Relaxed surfaces of CdMg3Te4 (P-43m)

Miller indices refer to the conventional cell with roughly a = 6.4 Å. A slab's termination, or an adsorbate's site, needn't be the most stable one. Unless it was free, the lattice is the bulk crystal's, which may come from another functional.

A (320) slab (6 Cd, 18 Mg and 24 Te atoms), relaxed in r2SCAN+rVV10 with the first 22 atoms held:
48
Lattice="6.458 0 0 0 23.2847 0 0 0 26.9179" pbc="T T F"
Te 1.634 8.503 11.247
Te 4.824 20.177 11.225
Mg 3.229 10.747 11.668
Mg 0 22.389 11.668
Te 4.824 1.317 12.11
Te 1.634 12.991 12.089
Cd 0 3.582 12.563
Mg 3.229 15.225 12.563
Te 4.824 5.848 13.017
Te 1.634 17.458 13.038
Mg 0 8.06 13.459
Mg 3.229 19.702 13.459
Te 4.824 10.272 13.901
Te 1.634 21.947 13.88
Mg 3.229 0.896 14.355
Cd 0 12.538 14.355
Te 1.634 3.129 14.829
Te 4.824 14.804 14.808
Mg 3.229 5.373 15.25
Mg 0 17.016 15.25
Te 1.634 7.618 15.671
Te 4.824 19.228 15.693
Te 4.56 2.4 7.52
Te 4.585 6.814 8.349
Cd 6.429 0.781 8.45
Mg 5.901 4.506 8.698
Te 4.585 11.265 9.287
Cd 5.947 8.904 9.549
Te 1.832 22.542 9.514
Mg 3.165 1.675 9.874
Te 4.578 15.637 10.159
Te 1.631 3.997 10.289
Mg 5.953 13.315 10.416
Mg 3.254 6.294 10.728
Cd 5.954 17.707 11.283
Mg 2.774 10.014 15.693
Cd 0.085 21.425 16.195
Mg 2.711 14.4 16.517
Te 4.723 0.463 16.671
Te 1.383 12.065 16.779
Mg 6.404 2.776 17.079
Te 4.906 5.027 17.43
Mg 2.75 18.778 17.424
Te 1.367 16.478 17.612
Mg 3.238 2.995 17.659
Mg 2.57 23.109 18.355
Te 1.321 20.767 18.628
Te 1.391 2.049 19.332

A (320) slab (9 Cd, 27 Mg and 36 Te atoms), relaxed in r2SCAN+rVV10 with the first 20 atoms held:
72
Lattice="6.458 0 0 0 23.2847 0 0 0 32.2913" pbc="T T F"
Te 4.824 10.272 13.901
Mg 3.229 0.896 14.355
Cd 0 12.538 14.355
Te 1.634 3.129 14.829
Te 4.824 14.804 14.808
Mg 3.229 5.373 15.25
Mg 0 17.016 15.25
Te 1.634 7.618 15.671
Te 4.824 19.228 15.693
Mg 3.229 9.851 16.146
Cd 0 21.494 16.146
Te 4.824 0.475 16.599
Te 1.634 12.085 16.62
Mg 0 2.687 17.041
Mg 3.229 14.329 17.041
Te 4.824 4.899 17.484
Te 1.634 16.573 17.462
Cd 0 7.165 17.937
Mg 3.229 18.807 17.937
Te 4.824 9.43 18.39
Te 4.509 2.394 7.551
Te 4.586 6.831 8.362
Cd 6.37 0.787 8.531
Mg 5.859 4.488 8.712
Te 4.647 11.3 9.273
Te 1.817 22.529 9.49
Cd 5.938 8.904 9.597
Mg 3.139 1.658 9.922
Te 4.68 15.703 10.146
Te 1.576 3.984 10.315
Mg 6.012 13.359 10.427
Mg 3.167 6.288 10.674
Te 4.705 20.222 11.042
Te 1.622 8.509 11.314
Cd 6.007 17.818 11.317
Mg 3.257 10.78 11.609
Mg 0.048 22.205 11.679
Te 4.865 1.247 12.089
Te 1.67 13.012 12.122
Mg 3.277 15.283 12.495
Cd 6.4 3.557 12.616
Te 4.765 5.84 12.963
Te 1.683 17.503 13.077
Mg 3.323 19.781 13.384
Mg 6.419 8.036 13.502
Te 1.653 21.952 13.929
Te 1.581 21.018 18.461
Mg 3.17 23.277 18.779
Mg 0.099 11.561 18.926
Te 4.872 13.813 19.233
Te 1.55 2.229 19.318
Mg 3.179 4.458 19.678
Cd 0.085 16.032 19.813
Te 4.84 18.32 20.146
Te 1.7 6.753 20.259
Mg 3.313 9.186 20.706
Mg 6.434 20.524 20.728
Mg 2.817 13.496 21.04
Te 4.767 22.783 21.013
Te 1.487 11.159 21.253
Cd 6.428 1.699 21.646
Mg 2.758 17.937 21.889
Te 4.691 4.038 22
Te 1.485 15.572 22.195
Mg 6.378 6.346 22.438
Mg 2.707 22.349 22.772
Mg 3.161 6.627 22.947
Te 4.917 8.611 22.882
Te 1.405 20.003 23.031
Mg 2.552 3.416 23.704
Te 1.319 1.055 24.011
Te 1.383 5.634 24.684
